Relaxed crystal structures

Cs3BiO3 (P213), relaxed in r2SCAN+rVV10:
{"group": "P2_13", "cell": {"a": 9.138}, "sites": [["Bi", "4a", 0.2395, 0.2395, 0.2395], ["Cs", "4a", 0.4709, 0.4709, 0.4709], ["Cs", "4a", 0.9678, 0.9678, 0.9678], ["Cs", "4a", 0.7284, 0.7284, 0.7284], ["O", "12b", 0.4616, 0.2453, 0.2021]]}

Cs12Bi3CuO11 (P1), relaxed in r2SCAN+rVV10:
{"group": "P1", "cell": {"a": 9.5, "b": 8.871, "c": 8.798, "alpha": 89.5, "beta": 89.47, "gamma": 89.11}, "sites": [["Cu", "1a", 0.2579, 0.2403, 0.2272], ["Bi", "1a", 0.2584, 0.7547, 0.7373], ["Bi", "1a", 0.7445, 0.7279, 0.2719], ["Bi", "1a", 0.7485, 0.276, 0.7645], ["Cs", "1a", 0.4666, 0.4641, 0.4712], ["Cs", "1a", 0.0352, 0.5195, 0.9985], ["Cs", "1a", 0.5337, 0.977, 0.0255], ["Cs", "1a", 0.9678, 0.0482, 0.5049], ["Cs", "1a", 0.9657, 0.9806, 0.9879], ["Cs", "1a", 0.5374, 0.0436, 0.4682], ["Cs", "1a", 0.0357, 0.4629, 0.511], ["Cs", "1a", 0.4698, 0.5253, 0.0307], ["Cs", "1a", 0.7534, 0.73, 0.7258], ["Cs", "1a", 0.7709, 0.2819, 0.216], ["Cs", "1a", 0.2532, 0.2184, 0.8254], ["Cs", "1a", 0.2424, 0.8308, 0.2739], ["O", "1a", 0.4465, 0.2403, 0.2107], ["O", "1a", 0.0714, 0.2476, 0.2336], ["O", "1a", 0.0492, 0.7651, 0.6837], ["O", "1a", 0.2829, 0.5233, 0.7472], ["O", "1a", 0.2461, 0.796, 0.9671], ["O", "1a", 0.5279, 0.7389, 0.3], ["O", "1a", 0.7739, 0.9556, 0.2623], ["O", "1a", 0.7532, 0.6825, 0.0436], ["O", "1a", 0.9646, 0.2687, 0.784], ["O", "1a", 0.7152, 0.0483, 0.7524], ["O", "1a", 0.7411, 0.3271, 0.5369]]}

Cs5BiO4 (C2/m), relaxed in r2SCAN+rVV10:
{"group": "C2/m", "cell": {"a": 7.112, "b": 12.508, "c": 13.623, "beta": 102.12}, "sites": [["Cs", "4i", 0.4227, 0, 0.1288], ["Cs", "8j", 0.8651, 0.1878, 0.1291], ["Cs", "8j", 0.1485, 0.3376, 0.3742], ["Bi", "4i", 0.1313, 0, 0.3661], ["O", "4i", 0.8511, 0, 0.2858], ["O", "8j", 0.2462, 0.1296, 0.3051], ["O", "4g", 0, 0.3355, 0]]}

Cs3Bi2Cu3O6 (R-3m), relaxed in r2SCAN+rVV10:
{"group": "R-3m", "cell": {"a": 6.572, "c": 25.132}, "sites": [["Cs", "3a", 0, 0, 0], ["Cs", "6c", 0, 0, 0.4293], ["Bi", "6c", 0, 0, 0.2762], ["Cu", "9d", 0.5, 0, 0.5], ["O", "18h", 0.8263, 0.1737, 0.0947]]}

Rb3BiO3 (P213), relaxed in r2SCAN+rVV10:
{"group": "P2_13", "cell": {"a": 8.684}, "sites": [["Bi", "4a", 0.2311, 0.2311, 0.2311], ["Rb", "4a", 0.4627, 0.4627, 0.4627], ["Rb", "4a", 0.9577, 0.9577, 0.9577], ["Rb", "4a", 0.722, 0.722, 0.722], ["O", "12b", 0.4637, 0.2454, 0.1867]]}

K3BiO3 (I-43m), relaxed in r2SCAN+rVV10:
{"group": "I-43m", "cell": {"a": 10.599}, "sites": [["Bi", "8c", 0.1464, 0.1464, 0.1464], ["K", "24g", 0.3783, 0.3783, 0.1047], ["O", "24g", 0.1312, 0.1312, 0.3411]]}
